Relaxed structures from a DFT study of Fe on Mo's site at the 1/2⟨111⟩ edge dislocation in Mo (Im-3m)

They can include metastable forms and reference structures, such as a clean host or a free molecule. Learned potentials proposed many of the starting structures, and made any amorphous part.

The defect in the dipole's cell (FeMo608, net moment 2.5 μB), relaxed in PBEsol with the first 427 atoms held:
609
Lattice="39.4671 0 0 0.48 30.9928 -2.5555 0 0 7.6665" pbc="T T T"
Mo 0.737 15.525 -1.279
Mo 3.352 15.666 -1.283
Mo 16.553 15.688 -1.271
Mo 5.978 15.79 -1.285
Mo 13.926 15.808 -1.269
Mo 8.623 15.868 -1.281
Mo 11.278 15.875 -1.274
Mo 29.684 19.533 -1.282
Mo 27.104 19.623 -1.289
Mo 32.266 19.604 -1.273
Mo 24.531 19.795 -1.278
Mo 34.839 19.768 -1.281
Mo 37.435 19.928 -1.289
Mo 21.933 19.953 -1.27
Mo 0.596 20.058 -1.292
Mo 19.305 20.083 -1.265
Mo 3.249 20.169 -1.292
Mo 16.651 20.191 -1.264
Mo 5.921 20.255 -1.288
Mo 8.605 20.305 -1.281
Mo 11.294 20.31 -1.274
Mo 13.979 20.27 -1.267
Mo 27.971 24.166 -1.327
Mo 25.057 24.304 -1.307
Mo 22.265 24.427 -1.293
Mo 37.087 24.398 -1.264
Mo 19.516 24.539 -1.283
Mo 39.84 24.508 -1.276
Mo 3.116 24.606 -1.279
Mo 16.776 24.633 -1.279
Mo 5.853 24.684 -1.278
Mo 8.585 24.732 -1.278
Mo 11.314 24.739 -1.277
Mo 14.043 24.704 -1.277
Mo 28.253 28.445 -1.284
Mo 31.094 28.434 -1.273
Mo 33.944 28.545 -1.273
Mo 25.401 28.574 -1.285
Mo 22.545 28.731 -1.287
Mo 36.798 28.696 -1.271
Mo 39.632 28.833 -1.274
Mo 19.711 28.874 -1.284
Mo 2.982 28.958 -1.275
Mo 16.897 29.002 -1.282
Mo 5.782 29.067 -1.276
Mo 8.563 29.141 -1.276
Mo 14.105 29.103 -1.283
Mo 11.332 29.156 -1.281
Mo 31.349 24.154 -1.236
Mo 34.287 24.279 -1.249
Mo 7.921 9.15 -0.061
Mo 0.536 0.027 -0.001
Mo 17.433 0.123 -0.001
Mo 3.369 0.162 -0.002
Mo 6.193 0.287 -0.003
Mo 14.602 0.259 -0.001
Mo 8.998 0.365 -0.001
Mo 11.792 0.355 -0.001
Mo 37.024 4.211 -0.005
Mo 0.342 4.321 -0.009
Mo 3.151 4.448 -0.015
Mo 6.005 4.602 -0.018
Mo 14.806 4.567 0.015
Mo 11.882 4.737 0
Mo 8.942 4.756 -0.001
Mo 36.887 8.604 0.007
Mo 39.581 8.703 0.005
Mo 2.783 8.817 0
Mo 5.402 8.957 -0.021
Mo 10.372 9.237 0.008
Mo 36.768 13.08 0.011
Mo 39.395 13.207 0.009
Mo 2.541 13.349 0.006
Mo 5.145 13.5 0.004
Mo 7.76 13.626 0.002
Mo 13.021 13.609 -0.001
Mo 10.391 13.67 0
Mo 34.056 17.456 -0.006
Mo 36.662 17.604 -0.008
Mo 39.271 17.75 -0.011
Mo 2.426 17.883 -0.013
Mo 18.353 17.864 0.012
Mo 5.066 17.995 -0.012
Mo 15.719 17.981 0.014
Mo 7.724 18.072 -0.007
Mo 10.396 18.096 0.002
Mo 13.065 18.064 0.01
Mo 28.889 21.777 -0.039
Mo 31.322 21.8 0.047
Mo 26.404 21.953 -0.046
Mo 33.816 21.99 0.031
Mo 23.836 22.123 -0.01
Mo 36.407 22.143 0.001
Mo 21.19 22.253 0.002
Mo 39.064 22.264 -0.007
Mo 2.286 22.367 -0.008
Mo 15.813 22.448 0.007
Mo 18.508 22.36 0.006
Mo 4.986 22.452 -0.007
Mo 7.693 22.509 -0.004
Mo 10.401 22.529 0.001
Mo 13.109 22.507 0.004
Mo 30.154 26.221 -0.002
Mo 27.205 26.314 -0.014
Mo 33.105 26.345 0.016
Mo 24.314 26.489 -0.017
Mo 35.979 26.508 0.014
Mo 21.483 26.634 -0.013
Mo 38.8 26.642 0.008
Mo 2.124 26.756 0.004
Mo 18.688 26.756 -0.007
Mo 4.898 26.854 0.002
Mo 7.657 26.924 0.001
Mo 10.407 26.95 0
Mo 13.156 26.926 -0.003
Mo 15.914 26.857 -0.004
Mo 32.944 30.681 0
Mo 35.763 30.797 -0.001
Mo 38.594 30.931 -0.001
Mo 12.836 9.119 0.058
Mo 4.847 6.682 1.25
Mo 7.726 6.818 1.226
Mo 26.007 24.257 1.242
Mo 36.157 2.006 1.274
Mo 38.969 2.127 1.272
Mo 2.33 2.26 1.269
Mo 5.179 2.408 1.269
Mo 8.033 2.543 1.271
Mo 13.721 2.477 1.281
Mo 10.875 2.571 1.279
Mo 36.044 6.367 1.277
Mo 38.785 6.46 1.275
Mo 2.066 6.567 1.267
Mo 14.068 6.742 1.31
Mo 11.056 6.852 1.3
Mo 35.934 10.801 1.29
Mo 38.594 10.906 1.29
Mo 1.764 11.03 1.288
Mo 4.369 11.178 1.281
Mo 6.945 11.353 1.271
Mo 12.107 11.42 1.286
Mo 9.524 11.462 1.274
Mo 35.846 15.293 1.283
Mo 38.463 15.43 1.279
Mo 1.608 15.573 1.275
Mo 4.225 15.71 1.271
Mo 6.857 15.822 1.271
Mo 14.804 15.772 1.287
Mo 9.509 15.879 1.276
Mo 12.163 15.86 1.284
Mo 30.546 19.54 1.279
Mo 27.963 19.579 1.267
Mo 25.39 19.734 1.272
Mo 33.125 19.651 1.282
Mo 35.701 19.825 1.271
Mo 22.803 19.905 1.283
Mo 20.184 20.042 1.288
Mo 38.308 19.973 1.265
Mo 1.477 20.097 1.264
Mo 4.138 20.201 1.263
Mo 14.872 20.248 1.29
Mo 17.538 20.157 1.291
Mo 6.814 20.276 1.27
Mo 9.502 20.311 1.276
Mo 12.19 20.302 1.284
Mo 29.027 24.149 1.255
Mo 32.351 24.185 1.327
Mo 35.228 24.321 1.302
Mo 23.188 24.387 1.257
Mo 38.007 24.436 1.286
Mo 1.288 24.542 1.279
Mo 20.43 24.503 1.27
Mo 4.029 24.635 1.277
Mo 17.689 24.604 1.276
Mo 6.765 24.704 1.276
Mo 9.495 24.739 1.278
Mo 12.223 24.732 1.278
Mo 14.953 24.684 1.278
Mo 29.2 28.429 1.274
Mo 26.354 28.522 1.272
Mo 32.042 28.46 1.282
Mo 34.896 28.595 1.284
Mo 23.495 28.68 1.269
Mo 37.745 28.743 1.284
Mo 20.653 28.828 1.27
Mo 1.106 28.876 1.282
Mo 3.917 28.997 1.28
Mo 17.833 28.961 1.272
Mo 6.712 29.097 1.28
Mo 12.255 29.145 1.275
Mo 15.033 29.074 1.272
Mo 9.486 29.154 1.278
Mo 37.95 4.246 2.55
Mo 1.275 4.361 2.545
Mo 4.096 4.495 2.539
Mo 6.971 4.659 2.537
Mo 6.254 9.014 2.521
Mo 8.748 9.203 2.507
Mo 34.926 17.504 2.549
Mo 37.531 17.654 2.547
Mo 0.676 17.796 2.544
Mo 3.303 17.923 2.542
Mo 5.95 18.025 2.544
Mo 29.695 21.763 2.547
Mo 27.233 21.879 2.495
Mo 24.703 22.072 2.538
Mo 0.491 22.3 2.548
Mo 3.185 22.398 2.547
Mo 5.887 22.475 2.549
Mo 25.269 26.432 2.539
Mo 22.421 26.589 2.541
Mo 19.617 26.718 2.547
Mo 1.48 0.072 2.554
Mo 4.312 0.206 2.554
Mo 15.544 0.216 2.554
Mo 7.13 0.321 2.553
Mo 12.727 0.331 2.556
Mo 9.93 0.373 2.554
Mo 35.176 4.148 2.552
Mo 12.871 4.684 2.567
Mo 9.923 4.78 2.555
Mo 37.787 8.635 2.562
Mo 1.008 8.739 2.56
Mo 3.665 8.86 2.552
Mo 13.665 9.045 2.599
Mo 11.18 9.222 2.593
Mo 37.646 13.12 2.566
Mo 0.801 13.253 2.564
Mo 3.409 13.399 2.561
Mo 6.015 13.547 2.559
Mo 13.892 13.569 2.553
Mo 8.635 13.652 2.557
Mo 11.269 13.661 2.556
Mo 32.312 17.377 2.552
Mo 19.227 17.82 2.566
Mo 16.6 17.945 2.569
Mo 13.952 18.041 2.567
Mo 8.614 18.086 2.55
Mo 11.287 18.092 2.56
Mo 32.148 21.854 2.614
Mo 34.668 22.046 2.574
Mo 22.076 22.214 2.556
Mo 37.289 22.186 2.553
Mo 19.405 22.326 2.561
Mo 16.712 22.421 2.562
Mo 8.596 22.52 2.553
Mo 11.304 22.526 2.557
Mo 14.012 22.491 2.56
Mo 31.135 26.246 2.554
Mo 28.195 26.261 2.554
Mo 34.071 26.401 2.572
Mo 36.924 26.555 2.568
Mo 39.732 26.682 2.562
Mo 3.05 26.791 2.558
Mo 16.837 26.826 2.55
Mo 5.819 26.882 2.557
Mo 8.574 26.938 2.556
Mo 11.323 26.948 2.554
Mo 14.074 26.907 2.552
Mo 33.881 30.716 2.556
Mo 36.706 30.841 2.555
Mo 39.539 30.976 2.555
Mo 34.292 1.935 3.829
Mo 37.092 2.045 3.829
Mo 0.443 2.17 3.827
Mo 3.277 2.308 3.824
Mo 14.674 2.425 3.839
Mo 6.132 2.458 3.825
Mo 8.98 2.568 3.826
Mo 11.822 2.555 3.837
Mo 36.957 6.397 3.832
Mo 0.233 6.494 3.828
Mo 2.987 6.605 3.816
Mo 5.788 6.724 3.801
Mo 8.73 6.847 3.791
Mo 36.823 10.834 3.845
Mo 39.476 10.945 3.845
Mo 2.636 11.076 3.842
Mo 5.231 11.236 3.833
Mo 7.805 11.399 3.826
Mo 12.967 11.376 3.841
Mo 10.387 11.468 3.835
Mo 34.094 15.213 3.839
Mo 36.719 15.337 3.837
Mo 39.334 15.478 3.833
Mo 2.48 15.62 3.828
Mo 15.679 15.732 3.841
Mo 5.101 15.752 3.825
Mo 7.739 15.848 3.828
Mo 13.045 15.837 3.841
Mo 10.394 15.881 3.835
Mo 28.822 19.548 3.825
Mo 31.406 19.565 3.838
Mo 26.245 19.673 3.825
Mo 33.982 19.707 3.835
Mo 23.668 19.852 3.836
Mo 36.566 19.879 3.825
Mo 21.06 19.999 3.843
Mo 39.184 20.016 3.82
Mo 2.362 20.134 3.819
Mo 18.423 20.121 3.846
Mo 5.028 20.23 3.821
Mo 15.762 20.221 3.846
Mo 7.709 20.293 3.827
Mo 10.398 20.313 3.834
Mo 13.085 20.288 3.841
Mo 30.25 24.149 3.846
Mo 26.979 24.205 3.786
Mo 24.119 24.346 3.808
Mo 21.346 24.466 3.824
Mo 38.925 24.473 3.838
Mo 2.202 24.575 3.833
Mo 18.602 24.572 3.83
Mo 4.942 24.661 3.832
Mo 7.675 24.72 3.832
Mo 10.405 24.741 3.833
Mo 13.133 24.72 3.833
Mo 15.864 24.66 3.832
Mo 30.148 28.426 3.835
Mo 27.305 28.478 3.828
Mo 32.991 28.498 3.837
Mo 24.448 28.627 3.825
Mo 35.848 28.646 3.84
Mo 21.598 28.781 3.825
Mo 38.689 28.789 3.839
Mo 2.045 28.918 3.836
Mo 18.771 28.919 3.827
Mo 4.851 29.034 3.835
Mo 15.964 29.04 3.828
Mo 7.638 29.122 3.835
Mo 13.179 29.128 3.829
Mo 10.409 29.159 3.832
Mo 12.106 6.833 3.881
Mo 33.33 24.232 3.87
Mo 36.161 24.359 3.853
Mo 2.425 0.117 5.11
Mo 5.254 0.248 5.109
Mo 16.488 0.17 5.109
Mo 8.065 0.348 5.109
Mo 13.663 0.298 5.111
Mo 10.86 0.369 5.109
Mo 36.099 4.179 5.106
Mo 38.878 4.283 5.103
Mo 2.211 4.403 5.099
Mo 5.047 4.546 5.093
Mo 13.843 4.626 5.127
Mo 7.948 4.712 5.099
Mo 10.895 4.772 5.108
Mo 38.685 8.668 5.117
Mo 1.898 8.776 5.114
Mo 4.54 8.907 5.101
Mo 7.095 9.082 5.061
Mo 9.574 9.234 5.087
Mo 35.888 13.042 5.121
Mo 38.521 13.163 5.121
Mo 1.672 13.3 5.119
Mo 4.277 13.45 5.115
Mo 14.762 13.523 5.107
Mo 6.886 13.59 5.114
Mo 12.146 13.64 5.111
Mo 9.513 13.667 5.112
Mo 33.185 17.413 5.106
Mo 35.794 17.554 5.105
Mo 38.4 17.703 5.101
Mo 1.55 17.84 5.099
Mo 17.478 17.906 5.124
Mo 4.184 17.96 5.098
Mo 14.837 18.013 5.123
Mo 6.836 18.051 5.101
Mo 9.504 18.094 5.109
Mo 12.177 18.081 5.118
Mo 28.059 21.819 5.053
Mo 30.495 21.768 5.135
Mo 25.558 22.018 5.081
Mo 35.532 22.096 5.119
Mo 22.958 22.17 5.108
Mo 38.174 22.226 5.106
Mo 1.388 22.334 5.103
Mo 20.299 22.291 5.116
Mo 4.085 22.426 5.103
Mo 17.611 22.392 5.118
Mo 6.79 22.494 5.105
Mo 9.499 22.527 5.11
Mo 12.207 22.519 5.113
Mo 14.913 22.471 5.117
Mo 29.181 26.228 5.112
Mo 32.129 26.291 5.121
Mo 26.233 26.372 5.093
Mo 23.365 26.541 5.095
Mo 35.029 26.457 5.126
Mo 37.864 26.6 5.121
Mo 1.196 26.72 5.116
Mo 20.548 26.677 5.101
Mo 3.974 26.824 5.113
Mo 17.761 26.792 5.105
Mo 6.739 26.905 5.112
Mo 9.491 26.947 5.111
Mo 12.239 26.94 5.108
Mo 14.993 26.884 5.107
Mo 32.009 30.654 5.112
Mo 34.821 30.755 5.111
Mo 37.65 30.886 5.111
Mo 12.011 9.179 5.168
Mo 32.975 21.922 5.159
Mo 6.746 6.771 6.35
Mo 35.223 1.969 6.385
Mo 38.03 2.085 6.383
Mo 1.385 2.214 6.382
Mo 4.227 2.357 6.38
Mo 15.628 2.372 6.396
Mo 7.084 2.505 6.384
Mo 12.77 2.521 6.391
Mo 9.927 2.575 6.386
Mo 37.871 6.428 6.387
Mo 1.149 6.53 6.381
Mo 3.913 6.644 6.367
Mo 13.098 6.794 6.433
Mo 9.837 6.851 6.375
Mo 37.71 10.868 6.401
Mo 0.888 10.987 6.401
Mo 3.505 11.125 6.396
Mo 6.089 11.297 6.385
Mo 13.826 11.325 6.396
Mo 8.665 11.438 6.381
Mo 11.248 11.452 6.396
Mo 34.971 15.251 6.394
Mo 37.592 15.383 6.391
Mo 19.167 15.546 -1.276
Mo 25.998 4.099 0.003
Mo 28.742 4.062 -0.003
Mo 31.496 4.065 -0.002
Mo 34.253 4.121 -0.003
Mo 23.239 4.176 0.005
Mo 20.463 4.286 0.006
Mo 17.658 4.412 0.012
Mo 26.055 8.509 -0.012
Mo 28.756 8.474 0.004
Mo 31.471 8.481 0.002
Mo 34.183 8.527 0.006
Mo 23.381 8.579 -0.042
Mo 20.676 8.673 -0.01
Mo 18 8.785 -0.005
Mo 15.369 8.926 0.016
Mo 28.777 12.899 -0.01
Mo 31.455 12.913 0.004
Mo 26.118 12.951 -0.014
Mo 34.12 12.976 0.009
Mo 23.472 13.053 -0.014
Mo 20.848 13.175 -0.013
Mo 18.235 13.318 -0.009
Mo 15.632 13.473 -0.004
Mo 28.802 17.338 -0.003
Mo 31.436 17.349 -0.004
Mo 26.179 17.429 0
Mo 23.574 17.575 0.003
Mo 20.97 17.726 0.008
Mo 30.144 30.629 -0.001
Mo 27.348 30.67 -0.003
Mo 24.531 30.784 -0.001
Mo 21.698 30.925 -0.001
Mo 30.585 1.849 1.275
Mo 25.041 1.93 1.281
Mo 27.818 1.858 1.279
Mo 33.361 1.906 1.274
Mo 22.243 2.041 1.282
Mo 19.425 2.172 1.284
Mo 16.581 2.32 1.284
Mo 25.12 6.323 1.277
Mo 27.843 6.274 1.277
Mo 30.573 6.264 1.277
Mo 33.306 6.298 1.277
Mo 22.392 6.402 1.277
Mo 19.649 6.498 1.281
Mo 16.889 6.613 1.295
Mo 25.2 10.747 1.263
Mo 27.875 10.694 1.271
Mo 30.566 10.687 1.278
Mo 33.255 10.724 1.285
Mo 22.539 10.838 1.26
Mo 19.892 10.955 1.263
Mo 17.271 11.092 1.269
Mo 14.682 11.264 1.28
Mo 27.908 15.137 1.269
Mo 30.562 15.12 1.276
Mo 25.268 15.223 1.267
Mo 33.214 15.179 1.283
Mo 22.647 15.354 1.271
Mo 20.037 15.497 1.277
Mo 17.426 15.642 1.284
Mo 21.577 8.639 2.54
Mo 18.889 8.746 2.549
Mo 27.006 12.934 2.542
Mo 24.354 13.012 2.54
Mo 21.725 13.126 2.544
Mo 19.105 13.269 2.545
Mo 18.38 0.076 2.554
Mo 26.916 4.076 2.555
Mo 29.662 4.055 2.554
Mo 32.414 4.079 2.553
Mo 24.162 4.151 2.558
Mo 21.397 4.253 2.564
Mo 18.596 4.366 2.565
Mo 15.764 4.511 2.57
Mo 26.943 8.494 2.582
Mo 29.663 8.472 2.555
Mo 32.376 8.492 2.559
Mo 35.086 8.55 2.561
Mo 24.266 8.553 2.553
Mo 16.238 8.875 2.561
Mo 29.672 12.9 2.552
Mo 32.345 12.928 2.561
Mo 35.005 13.007 2.566
Mo 16.499 13.421 2.551
Mo 29.681 17.33 2.553
Mo 27.051 17.388 2.554
Mo 24.441 17.523 2.558
Mo 21.839 17.677 2.562
Mo 28.281 30.647 2.554
Mo 31.075 30.637 2.555
Mo 25.472 30.742 2.554
Mo 22.643 30.878 2.555
Mo 28.74 1.847 3.833
Mo 25.968 1.902 3.836
Mo 31.509 1.862 3.83
Mo 23.179 2.001 3.837
Mo 20.367 2.128 3.838
Mo 17.532 2.269 3.84
Mo 26.027 6.306 3.835
Mo 28.752 6.266 3.834
Mo 31.482 6.271 3.833
Mo 34.218 6.318 3.833
Mo 23.322 6.393 3.846
Mo 20.565 6.464 3.834
Mo 17.813 6.574 3.844
Mo 26.088 10.72 3.823
Mo 28.77 10.686 3.829
Mo 31.462 10.694 3.836
Mo 34.15 10.746 3.843
Mo 23.438 10.784 3.828
Mo 20.772 10.914 3.817
Mo 18.141 11.043 3.822
Mo 15.541 11.203 3.831
Mo 28.792 15.122 3.827
Mo 31.447 15.132 3.834
Mo 26.145 15.187 3.823
Mo 23.519 15.307 3.824
Mo 20.906 15.449 3.83
Mo 18.297 15.594 3.837
Mo 15.019 6.695 3.859
Mo 19.326 0.029 5.11
Mo 25.081 4.124 5.113
Mo 27.831 4.066 5.112
Mo 30.578 4.057 5.109
Mo 33.333 4.098 5.108
Mo 22.318 4.214 5.115
Mo 19.531 4.325 5.119
Mo 16.712 4.459 5.125
Fe 25.161 8.53 5.104
Mo 27.854 8.481 5.111
Mo 30.572 8.474 5.113
Mo 33.28 8.507 5.115
Mo 22.474 8.608 5.097
Mo 35.986 8.576 5.118
Mo 19.777 8.708 5.101
Mo 17.116 8.829 5.111
Mo 14.514 8.981 5.137
Mo 27.891 12.914 5.101
Mo 30.564 12.903 5.111
Mo 33.234 12.949 5.119
Mo 25.235 12.979 5.096
Mo 22.597 13.089 5.095
Mo 19.975 13.222 5.099
Mo 17.367 13.369 5.104
Mo 30.558 17.333 5.108
Mo 27.925 17.357 5.109
Mo 25.309 17.473 5.112
Mo 22.707 17.626 5.116
Mo 20.1 17.773 5.12
Mo 29.213 30.633 5.111
Mo 26.411 30.702 5.109
Mo 23.587 30.83 5.111
Mo 20.751 30.973 5.11
Mo 29.663 1.844 6.388
Mo 26.894 1.875 6.391
Mo 32.434 1.881 6.385
Mo 24.111 1.965 6.392
Mo 21.307 2.084 6.393
Mo 18.479 2.22 6.395
Mo 26.92 6.304 6.375
Mo 29.662 6.263 6.388
Mo 32.395 6.282 6.388
Mo 35.13 6.341 6.389
Mo 21.48 6.432 6.387
Mo 24.215 6.35 6.386
Mo 18.734 6.536 6.395
Mo 15.957 6.653 6.411
Mo 26.965 10.685 6.365
Mo 29.667 10.685 6.386
Mo 32.36 10.707 6.394
Mo 24.313 10.769 6.369
Mo 35.043 10.772 6.4
Mo 21.656 10.874 6.371
Mo 19.016 10.997 6.375
Mo 16.404 11.145 6.383
Mo 29.677 15.116 6.384
Mo 27.025 15.159 6.379
Mo 32.331 15.152 6.392
Mo 24.393 15.262 6.378
Mo 21.777 15.401 6.384

The defect in the perfect supercell (FeMo215, net moment 2.8 μB), relaxed in PBEsol with the first 40 atoms held:
216
Lattice="21.6841 0 0 10.8421 19.9182 3.8332 0 0 7.6665" pbc="T T T"
Mo 13.553 0 0
Mo 14.456 0 2.556
Mo 14.456 8.853 2.556
Mo 9.035 13.279 2.556
Mo 11.746 13.279 2.556
Mo 14.456 13.279 2.556
Mo 17.167 13.279 2.556
Mo 13.553 2.213 3.833
Mo 13.553 6.639 3.833
Mo 13.553 11.066 3.833
Mo 21.684 15.492 3.833
Mo 24.395 15.492 3.833
Mo 27.105 15.492 3.833
Mo 12.649 0 5.111
Mo 12.649 8.853 5.111
Mo 9.939 13.279 5.111
Mo 12.649 13.279 5.111
Mo 15.36 13.279 5.111
Mo 18.07 13.279 5.111
Mo 23.491 17.705 5.111
Mo 26.202 17.705 5.111
Mo 11.746 11.066 6.389
Mo 14.456 11.066 6.389
Mo 19.877 15.492 6.389
Mo 22.588 15.492 6.389
Mo 25.298 15.492 6.389
Mo 28.009 15.492 6.389
Mo 13.553 8.853 7.667
Mo 10.842 13.279 7.667
Mo 13.553 13.279 7.667
Mo 16.263 13.279 7.667
Mo 24.395 17.705 7.667
Mo 12.649 11.066 8.944
Mo 15.36 11.066 8.944
Mo 20.781 15.492 8.944
Mo 23.491 15.492 8.944
Mo 26.202 15.492 8.944
Mo 28.912 15.492 8.944
Mo 22.588 17.705 10.222
Mo 25.298 17.705 10.222
Mo 5.417 0.006 0.001
Mo 8.128 0.003 0
Mo 10.841 0.001 0
Mo 16.265 0.001 0
Mo 18.978 0.003 0
Mo 1.81 2.219 1.277
Mo 4.495 2.24 1.266
Mo 7.221 2.215 1.28
Mo 9.935 2.215 1.278
Mo 12.649 2.213 1.278
Mo 15.36 2.213 1.277
Mo 18.075 2.215 1.276
Mo 20.787 2.218 1.276
Mo 7.223 6.637 1.279
Mo 9.936 6.638 1.278
Mo 12.649 6.639 1.278
Mo 15.36 6.639 1.277
Mo 22.608 4.425 2.522
Mo 0.904 0.002 2.557
Mo 3.614 0.007 2.557
Mo 6.316 0.009 2.554
Mo 9.032 0.001 2.557
Mo 11.744 0.001 2.555
Mo 17.169 0.002 2.555
Mo 19.882 0.004 2.555
Mo 3.607 4.426 2.553
Mo 6.311 4.427 2.562
Mo 9.029 4.426 2.556
Mo 11.744 4.426 2.557
Mo 14.457 4.426 2.555
Mo 17.17 4.426 2.553
Mo 19.884 4.427 2.554
Mo 6.317 8.843 2.553
Mo 19.882 8.849 2.554
Mo 25.296 8.845 2.555
Mo 9.032 8.851 2.557
Mo 11.745 8.852 2.555
Mo 17.169 8.851 2.555
Mo 22.588 8.851 2.556
Mo 19.877 13.279 2.555
Mo 22.587 13.277 2.556
Mo 25.297 13.278 2.555
Mo 28.008 13.277 2.556
Mo 2.71 2.219 3.834
Mo 5.415 2.218 3.836
Mo 8.127 2.216 3.834
Mo 10.84 2.214 3.834
Mo 16.265 2.214 3.833
Mo 18.978 2.216 3.833
Mo 21.69 2.218 3.834
Mo 5.415 6.635 3.832
Mo 8.127 6.637 3.834
Mo 10.84 6.639 3.834
Mo 16.265 6.639 3.832
Mo 18.979 6.637 3.832
Mo 21.69 6.635 3.831
Mo 24.395 6.634 3.832
Mo 8.13 11.064 3.833
Mo 10.841 11.065 3.833
Mo 16.264 11.065 3.833
Mo 18.976 11.064 3.834
Mo 21.684 11.064 3.834
Mo 24.395 11.062 3.833
Mo 27.104 11.063 3.832
Mo 10.843 15.494 3.834
Mo 13.553 15.494 3.834
Mo 16.262 15.493 3.834
Mo 18.973 15.493 3.834
Mo 29.817 15.493 3.834
Mo 1.809 0.007 5.111
Mo 4.517 0.002 5.11
Mo 7.223 0.004 5.112
Mo 9.936 0.002 5.111
Mo 15.361 0.001 5.111
Mo 18.073 0.002 5.11
Mo 20.789 0.01 5.114
Mo 4.497 4.428 5.144
Mo 7.221 4.426 5.112
Mo 9.935 4.426 5.113
Mo 12.648 4.426 5.111
Mo 15.361 4.426 5.11
Mo 18.076 4.427 5.11
Mo 20.794 4.426 5.105
Mo 23.497 4.426 5.114
Mo 7.223 8.848 5.111
Mo 20.789 8.843 5.113
Mo 23.491 8.846 5.11
Mo 9.937 8.851 5.112
Mo 15.361 8.852 5.112
Mo 18.073 8.852 5.109
Mo 26.201 8.851 5.109
Mo 7.228 13.278 5.111
Mo 20.781 13.277 5.111
Mo 23.492 13.278 5.111
Mo 26.202 13.277 5.11
Mo 9.941 17.708 5.112
Mo 12.65 17.71 5.112
Mo 15.359 17.709 5.11
Mo 18.069 17.708 5.111
Mo 20.779 17.706 5.111
Mo 28.914 17.707 5.112
Mo 3.61 2.223 6.392
Mo 6.318 2.218 6.391
Mo 9.03 2.215 6.39
Mo 11.745 2.214 6.389
Mo 14.456 2.213 6.388
Mo 17.17 2.215 6.388
Mo 19.882 2.216 6.387
Mo 22.609 2.239 6.403
Mo 3.611 6.634 6.389
Mo 6.318 6.635 6.391
Mo 9.03 6.638 6.39
Mo 11.745 6.639 6.389
Mo 14.456 6.639 6.388
Mo 17.17 6.638 6.388
Mo 19.883 6.638 6.386
Mo 22.61 6.613 6.401
Mo 6.323 11.063 6.388
Mo 9.034 11.064 6.388
Mo 17.168 11.065 6.389
Mo 19.878 11.063 6.389
Mo 22.589 11.063 6.39
Mo 25.297 11.061 6.388
Mo 9.036 15.493 6.389
Mo 11.746 15.493 6.39
Mo 14.455 15.493 6.389
Mo 17.166 15.494 6.389
Mo 0.003 0.005 7.665
Mo 2.711 0.008 7.667
Fe 2.711 4.426 7.667
Mo 5.412 4.426 7.67
Mo 8.129 4.426 7.67
Mo 10.84 4.427 7.667
Mo 13.553 4.426 7.666
Mo 16.265 4.426 7.666
Mo 18.976 4.427 7.663
Mo 21.693 4.427 7.662
Mo 5.418 8.848 7.667
Mo 8.128 8.85 7.667
Mo 18.978 8.85 7.667
Mo 21.688 8.848 7.665
Mo 24.395 8.845 7.666
Mo 10.841 8.851 7.667
Mo 16.265 8.852 7.666
Mo 8.131 13.278 7.666
Mo 18.974 13.278 7.666
Mo 21.685 13.277 7.666
Mo 24.394 13.277 7.666
Mo 27.104 13.277 7.666
Mo 10.844 17.708 7.668
Mo 13.553 17.709 7.667
Mo 16.263 17.707 7.665
Mo 18.971 17.707 7.666
Mo 21.683 17.706 7.666
Mo 27.106 17.706 7.667
Mo 29.818 17.707 7.668
Mo 4.496 6.613 8.93
Mo 18.075 6.638 8.943
Mo 20.788 6.635 8.942
Mo 23.495 6.63 8.941
Mo 7.227 11.064 8.944
Mo 9.937 11.064 8.944
Mo 18.071 11.064 8.945
Mo 20.782 11.063 8.945
Mo 23.492 11.061 8.944
Mo 26.201 11.063 8.944
Mo 9.939 15.493 8.944
Mo 12.65 15.493 8.945
Mo 15.36 15.494 8.944
Mo 18.07 15.492 8.944
Mo 11.747 17.708 10.223
Mo 14.456 17.71 10.222
Mo 17.165 17.708 10.222
Mo 19.876 17.707 10.221
Mo 28.01 17.706 10.222
Mo 30.721 17.707 10.222
